Relaxed structures from a DFT study of Sn at the coincidence interface of Al(111) with Al2-terminated α-Al2O3(0001)

They can include metastable forms and reference structures, such as a clean host or a free molecule. Learned potentials proposed many of the starting structures, and made any amorphous part.

A slab (Al112O48Sn), relaxed in r2SCAN with the first 32 atoms held:
161
Lattice="8.4746 4.8928 0 -8.4746 4.8928 0 0 0 36.12" pbc="T T F"
O -1.29 0.753 14.397
O -5.527 3.199 14.397
O -2.948 3.176 14.397
O 2.947 3.199 14.397
O -0.02 3.4 14.397
O -7.185 5.623 14.397
O -1.29 5.645 14.397
O 1.29 5.623 14.397
O -4.257 5.846 14.397
O 4.218 5.846 14.397
O -2.948 8.069 14.397
O -0.02 8.293 14.397
Al 1.406 2.443 15.181
Al -2.832 4.889 15.181
Al 5.643 4.889 15.181
Al 1.406 7.336 15.181
Al 4.231 2.443 15.699
Al -0.007 4.889 15.699
Al 8.468 4.889 15.699
Al 4.231 7.336 15.699
Al 1.406 2.443 17.78
Al -2.832 4.889 17.78
Al 5.643 4.889 17.78
Al 1.406 7.336 17.78
Al -1.419 2.443 18.053
Al -5.656 4.889 18.053
Al 2.818 4.889 18.053
Al -1.419 7.336 18.053
Al 4.231 2.443 18.189
Al -0.007 4.889 18.189
Al 8.468 4.889 18.189
Al 4.231 7.336 18.189
Al 4.213 2.454 6.499
Al -0.024 4.902 6.502
Al 8.452 4.902 6.5
Al 4.211 7.348 6.501
Al -1.425 2.441 7.134
Al -5.661 4.887 7.133
Al 2.813 4.886 7.134
Al -1.424 7.334 7.133
O 0.004 1.503 7.983
O 2.918 1.702 7.977
O -4.233 3.95 7.984
O 4.241 3.95 7.984
O -1.319 4.149 7.977
O 1.289 4.127 7.982
O 7.156 4.149 7.978
O 0.005 6.396 7.984
O -2.948 6.574 7.981
O 2.919 6.595 7.976
O 5.526 6.574 7.982
O 1.289 9.02 7.981
Al 1.405 2.445 8.762
Al -2.833 4.891 8.762
Al 5.642 4.891 8.762
Al 1.405 7.338 8.762
Al 4.231 2.444 9.244
Al -0.006 4.89 9.245
Al 8.468 4.89 9.244
Al 4.231 7.336 9.245
O 1.402 0.949 10.119
O 0.112 3.195 10.12
O 2.702 3.187 10.119
O -2.835 3.395 10.12
O 5.639 3.395 10.12
O -4.125 5.641 10.119
O -1.535 5.633 10.12
O 4.35 5.641 10.12
O 6.939 5.633 10.119
O 1.402 5.842 10.12
O 0.113 8.088 10.119
O 2.702 8.079 10.119
Al -1.419 2.443 10.89
Al -5.656 4.89 10.89
Al 2.818 4.889 10.89
Al -1.419 7.336 10.89
Al 1.406 2.443 11.405
Al -2.831 4.889 11.405
Al 5.643 4.889 11.405
Al 1.406 7.336 11.405
O -2.709 1.692 12.26
O -0.124 1.702 12.26
O -1.425 3.935 12.261
O -6.946 4.138 12.26
O -4.361 4.148 12.26
O 1.528 4.139 12.26
O 4.113 4.148 12.26
O -5.662 6.382 12.26
O 2.813 6.382 12.261
O -2.709 6.585 12.26
O -0.124 6.594 12.26
O -1.425 8.828 12.26
Al 4.23 2.443 13.021
Al -0.007 4.889 13.021
Al 8.468 4.89 13.021
Al 4.231 7.336 13.021
Al -1.419 2.443 13.55
Al -5.656 4.889 13.55
Al 2.818 4.889 13.551
Al -1.419 7.336 13.55
Al 2.792 1.625 20.373
Al 0.004 1.656 20.374
Al -4.233 4.099 20.376
Al -1.444 4.07 20.374
Al 1.422 4.056 20.381
Al 4.241 4.1 20.375
Al 7.03 4.073 20.374
Al -2.813 6.504 20.382
Al 0.005 6.548 20.374
Al 2.792 6.519 20.375
Al 5.66 6.504 20.379
Al 1.425 8.948 20.38
Al -2.835 3.249 22.703
Al -0.021 3.259 22.696
Al 2.816 3.262 22.697
Al -7.071 5.691 22.695
Al -4.255 5.708 22.695
Al -1.421 5.713 22.698
Al 1.399 5.694 22.695
Al 4.22 5.707 22.701
Al 7.056 5.71 22.705
Al -2.835 8.145 22.698
Al -0.017 8.153 22.694
Al 2.821 8.156 22.7
Al -1.426 2.442 25.032
Al 1.403 2.439 25.027
Al 4.222 2.44 25.02
Al -5.662 4.888 25.013
Al -2.839 4.884 25.03
Al -0.013 4.89 25.022
Al 2.815 4.889 25.014
Al 5.637 4.89 25.048
Al 8.458 4.888 25.023
Al -1.423 7.336 25.012
Al 1.399 7.333 25.027
Al 4.226 7.333 25.042
Al -0.017 1.629 27.349
Al -4.257 4.072 27.349
Al 1.4 4.074 27.328
Al 4.221 4.069 27.347
Al -5.663 6.515 27.336
Al -2.836 6.522 27.328
Al -0.017 6.518 27.335
Al 2.812 6.517 27.35
Al -1.427 8.96 27.348
Al 1.402 8.966 27.328
Al -1.422 4.069 27.351
Al 5.638 6.522 27.373
Al 1.413 0.815 29.678
Al 2.805 3.235 29.676
Al 0.028 3.279 29.666
Al -2.84 3.361 29.69
Al 4.133 5.649 29.676
Al 7.137 5.65 29.688
Al -4.259 5.716 29.672
Al -1.415 5.714 29.68
Al 1.377 5.708 29.677
Al -2.84 8.108 29.672
Al -0.004 8.134 29.672
Al 2.774 8.168 29.676
Sn 5.62 6.511 31.829

A slab (Al111O48Sn), relaxed in r2SCAN with the first 32 atoms held:
160
Lattice="8.4746 4.8928 0 -8.4746 4.8928 0 0 0 36.12" pbc="T T F"
O -1.29 0.753 14.397
O -5.527 3.199 14.397
O -2.948 3.176 14.397
O 2.947 3.199 14.397
O -0.02 3.4 14.397
O -7.185 5.623 14.397
O -1.29 5.645 14.397
O 1.29 5.623 14.397
O -4.257 5.846 14.397
O 4.218 5.846 14.397
O -2.948 8.069 14.397
O -0.02 8.293 14.397
Al 1.406 2.443 15.181
Al -2.832 4.889 15.181
Al 5.643 4.889 15.181
Al 1.406 7.336 15.181
Al 4.231 2.443 15.699
Al -0.007 4.889 15.699
Al 8.468 4.889 15.699
Al 4.231 7.336 15.699
Al 1.406 2.443 17.78
Al -2.832 4.889 17.78
Al 5.643 4.889 17.78
Al 1.406 7.336 17.78
Al -1.419 2.443 18.053
Al -5.656 4.889 18.053
Al 2.818 4.889 18.053
Al -1.419 7.336 18.053
Al 4.231 2.443 18.189
Al -0.007 4.889 18.189
Al 8.468 4.889 18.189
Al 4.231 7.336 18.189
Al 4.214 2.449 6.506
Al -0.026 4.894 6.494
Al 8.45 4.896 6.501
Al 4.21 7.344 6.497
Al -1.423 2.439 7.133
Al -5.66 4.885 7.133
Al 2.813 4.886 7.133
Al -1.421 7.331 7.134
O 0.004 1.502 7.984
O 2.919 1.702 7.978
O -4.234 3.95 7.986
O 4.241 3.949 7.984
O -1.32 4.148 7.978
O 1.289 4.126 7.981
O 7.156 4.148 7.978
O 0.003 6.397 7.986
O -2.95 6.573 7.98
O 2.918 6.595 7.978
O 5.526 6.573 7.981
O 1.29 9.02 7.982
Al 1.404 2.444 8.762
Al -2.833 4.891 8.762
Al 5.642 4.891 8.762
Al 1.404 7.337 8.763
Al 4.231 2.443 9.246
Al -0.006 4.89 9.242
Al 8.469 4.89 9.245
Al 4.231 7.336 9.244
O 1.402 0.949 10.12
O 0.113 3.195 10.119
O 2.702 3.187 10.12
O -2.836 3.395 10.12
O 5.639 3.395 10.12
O -4.125 5.641 10.121
O -1.536 5.633 10.12
O 4.35 5.641 10.12
O 6.939 5.633 10.12
O 1.402 5.841 10.12
O 0.113 8.088 10.121
O 2.702 8.079 10.121
Al -1.419 2.443 10.89
Al -5.657 4.889 10.89
Al 2.818 4.89 10.89
Al -1.419 7.336 10.89
Al 1.406 2.443 11.405
Al -2.832 4.889 11.405
Al 5.643 4.89 11.405
Al 1.406 7.336 11.406
O -2.709 1.692 12.26
O -0.124 1.702 12.26
O -1.425 3.936 12.261
O -6.946 4.138 12.261
O -4.361 4.148 12.26
O 1.528 4.138 12.261
O 4.113 4.148 12.261
O -5.662 6.382 12.261
O 2.813 6.382 12.261
O -2.709 6.585 12.261
O -0.124 6.594 12.261
O -1.425 8.828 12.261
Al 4.23 2.443 13.021
Al -0.007 4.889 13.022
Al 8.468 4.89 13.021
Al 4.231 7.336 13.022
Al -1.419 2.443 13.551
Al -5.657 4.889 13.551
Al 2.818 4.89 13.551
Al -1.419 7.335 13.55
Al 2.796 1.626 20.374
Al 0.006 1.657 20.376
Al -4.232 4.105 20.375
Al -1.445 4.072 20.375
Al 1.424 4.057 20.377
Al 4.245 4.104 20.373
Al 7.031 4.076 20.376
Al -2.813 6.503 20.383
Al 0.005 6.547 20.375
Al 2.793 6.518 20.377
Al 5.663 6.504 20.379
Al 1.425 8.95 20.378
Al -1.418 0.819 22.7
Al -2.834 3.249 22.685
Al -5.654 3.267 22.701
Al -0.02 3.261 22.698
Al 2.821 3.264 22.697
Al -7.07 5.695 22.7
Al -4.253 5.708 22.698
Al -1.421 5.712 22.703
Al 1.4 5.695 22.699
Al 4.222 5.708 22.698
Al -2.834 8.148 22.699
Al -0.017 8.156 22.695
Al -1.429 2.447 25.017
Al 1.399 2.443 25.026
Al 4.227 2.44 25.021
Al -5.651 4.884 25.027
Al -2.834 4.886 25.03
Al -0.019 4.886 25.035
Al 2.816 4.892 25.015
Al 5.638 4.901 25.042
Al 8.46 4.891 25.021
Al -1.424 7.335 25.014
Al 1.405 7.338 25.028
Al 4.232 7.338 25.026
Al -0.028 1.635 27.333
Al 2.805 1.629 27.326
Al 1.413 4.085 27.327
Al 4.223 4.064 27.327
Al -2.833 6.514 27.332
Al -0.006 6.525 27.328
Al 2.825 6.522 27.336
Al -1.424 8.953 27.326
Al 1.395 8.976 27.327
Al -2.834 1.648 27.387
Al -4.24 4.069 27.384
Al -1.435 4.063 27.387
Al 1.388 0.822 29.676
Al 0.05 3.269 29.658
Al 2.815 3.257 29.668
Al 7.07 5.649 29.666
Al -1.387 5.749 29.664
Al 1.411 5.715 29.683
Al 4.209 5.651 29.659
Al -4.281 5.753 29.657
Al -2.84 8.141 29.677
Al -0.008 8.152 29.666
Al 2.756 8.158 29.663
Sn -2.837 3.26 30.361

A slab (Al112O48Sn), relaxed in r2SCAN with the first 32 atoms held:
161
Lattice="8.4746 4.8928 0 -8.4746 4.8928 0 0 0 36.12" pbc="T T F"
O -1.29 0.753 14.397
O -5.527 3.199 14.397
O -2.948 3.176 14.397
O 2.947 3.199 14.397
O -0.02 3.4 14.397
O -7.185 5.623 14.397
O -1.29 5.645 14.397
O 1.29 5.623 14.397
O -4.257 5.846 14.397
O 4.218 5.846 14.397
O -2.948 8.069 14.397
O -0.02 8.293 14.397
Al 1.406 2.443 15.181
Al -2.832 4.889 15.181
Al 5.643 4.889 15.181
Al 1.406 7.336 15.181
Al 4.231 2.443 15.699
Al -0.007 4.889 15.699
Al 8.468 4.889 15.699
Al 4.231 7.336 15.699
Al 1.406 2.443 17.78
Al -2.832 4.889 17.78
Al 5.643 4.889 17.78
Al 1.406 7.336 17.78
Al -1.419 2.443 18.053
Al -5.656 4.889 18.053
Al 2.818 4.889 18.053
Al -1.419 7.336 18.053
Al 4.231 2.443 18.189
Al -0.007 4.889 18.189
Al 8.468 4.889 18.189
Al 4.231 7.336 18.189
Sn -5.522 6.129 4.656
Al 1.43 3.453 5.478
Al -0.705 4.983 6.108
Al -4.014 2.501 6.509
Al 4.096 2.439 6.738
Al -1.326 2.477 7.207
Al -5.764 4.937 7.199
Al 2.71 4.952 7.241
Al -1.361 7.255 7.309
O -4.235 3.957 7.887
O 4.221 3.967 7.88
O -1.344 4.217 7.92
O 5.556 6.573 7.933
O -1.402 8.943 7.938
O -0.006 1.594 8.011
O -7.111 4.108 8.005
O -3.007 6.601 7.969
O 2.929 6.603 7.985
O 2.936 1.709 8.09
O 1.368 4.096 8.112
O 0.056 6.447 8.065
Al 5.649 4.862 8.726
Al 1.378 2.44 8.843
Al -2.858 4.892 8.768
Al 1.433 7.379 8.796
Al 8.45 4.878 8.994
Al 0.036 4.917 9.173
Al 4.221 7.317 9.241
Al -4.266 7.317 9.364
O 1.398 0.968 10.121
O 0.102 3.223 10.146
O -2.836 3.388 10.075
O 5.614 3.38 10.124
O -4.126 5.614 10.129
O -1.552 5.642 10.092
O 4.345 5.624 10.087
O 6.919 5.616 10.064
O 0.123 8.108 10.117
O 2.733 8.077 10.134
O 2.729 3.188 10.191
O 1.419 5.852 10.15
Al -1.414 2.421 10.856
Al -5.69 4.888 10.892
Al 2.816 4.9 10.911
Al -1.395 7.345 10.873
Al 1.398 2.443 11.429
Al -2.826 4.888 11.41
Al 5.65 4.889 11.382
Al 1.4 7.335 11.404
O -2.71 1.693 12.238
O -0.134 1.697 12.259
O -1.433 3.937 12.259
O -6.941 4.136 12.263
O -4.354 4.145 12.264
O 1.528 4.138 12.282
O 4.123 4.159 12.27
O -5.662 6.377 12.272
O 2.818 6.383 12.268
O -2.713 6.585 12.259
O -0.13 6.595 12.259
O -1.427 8.828 12.252
Al 4.232 2.448 13.022
Al -0.011 4.889 13.016
Al 4.234 7.337 13.016
Al -0.009 9.778 13.009
Al -1.42 2.443 13.537
Al -5.652 4.888 13.549
Al -1.423 7.335 13.541
Al 2.819 4.891 13.555
Al 2.796 1.626 20.375
Al 0.008 1.656 20.375
Al -4.23 4.103 20.375
Al -1.442 4.072 20.375
Al 1.427 4.059 20.379
Al 4.245 4.103 20.375
Al 7.033 4.072 20.375
Al -2.81 6.505 20.379
Al 0.007 6.549 20.375
Al 2.796 6.519 20.375
Al 5.665 6.505 20.379
Al 1.427 8.952 20.379
Al -1.414 0.819 22.7
Al -5.651 3.266 22.7
Al -2.831 3.251 22.698
Al -0.015 3.262 22.698
Al 2.823 3.266 22.7
Al -7.069 5.697 22.698
Al -4.252 5.708 22.698
Al -1.414 5.712 22.7
Al 1.406 5.697 22.698
Al 4.223 5.708 22.698
Al -2.831 8.143 22.698
Al -0.015 8.155 22.698
Al -1.418 2.445 25.021
Al 1.407 2.444 25.034
Al 4.231 2.444 25.029
Al -5.655 4.892 25.021
Al -2.83 4.891 25.034
Al -0.007 4.891 25.029
Al 2.819 4.892 25.021
Al 5.644 4.891 25.034
Al 8.468 4.891 25.029
Al -1.418 7.338 25.021
Al 1.407 7.337 25.034
Al 4.231 7.337 25.029
Al -2.827 1.634 27.343
Al -0.01 1.63 27.343
Al -7.064 4.08 27.343
Al -4.247 4.077 27.343
Al -1.416 4.072 27.343
Al 1.41 4.08 27.343
Al 4.228 4.077 27.343
Al -5.653 6.518 27.343
Al -2.827 6.526 27.343
Al -0.01 6.523 27.343
Al 2.821 6.518 27.343
Al -1.416 8.965 27.343
Al 1.405 0.817 29.687
Al -2.832 3.264 29.687
Al -0.002 3.261 29.682
Al 2.82 3.257 29.689
Al 5.643 3.264 29.687
Al -4.239 5.708 29.682
Al -1.417 5.704 29.689
Al 1.405 5.71 29.687
Al 4.236 5.708 29.682
Al 7.058 5.704 29.689
Al -0.002 8.154 29.682
Al 2.82 8.15 29.689
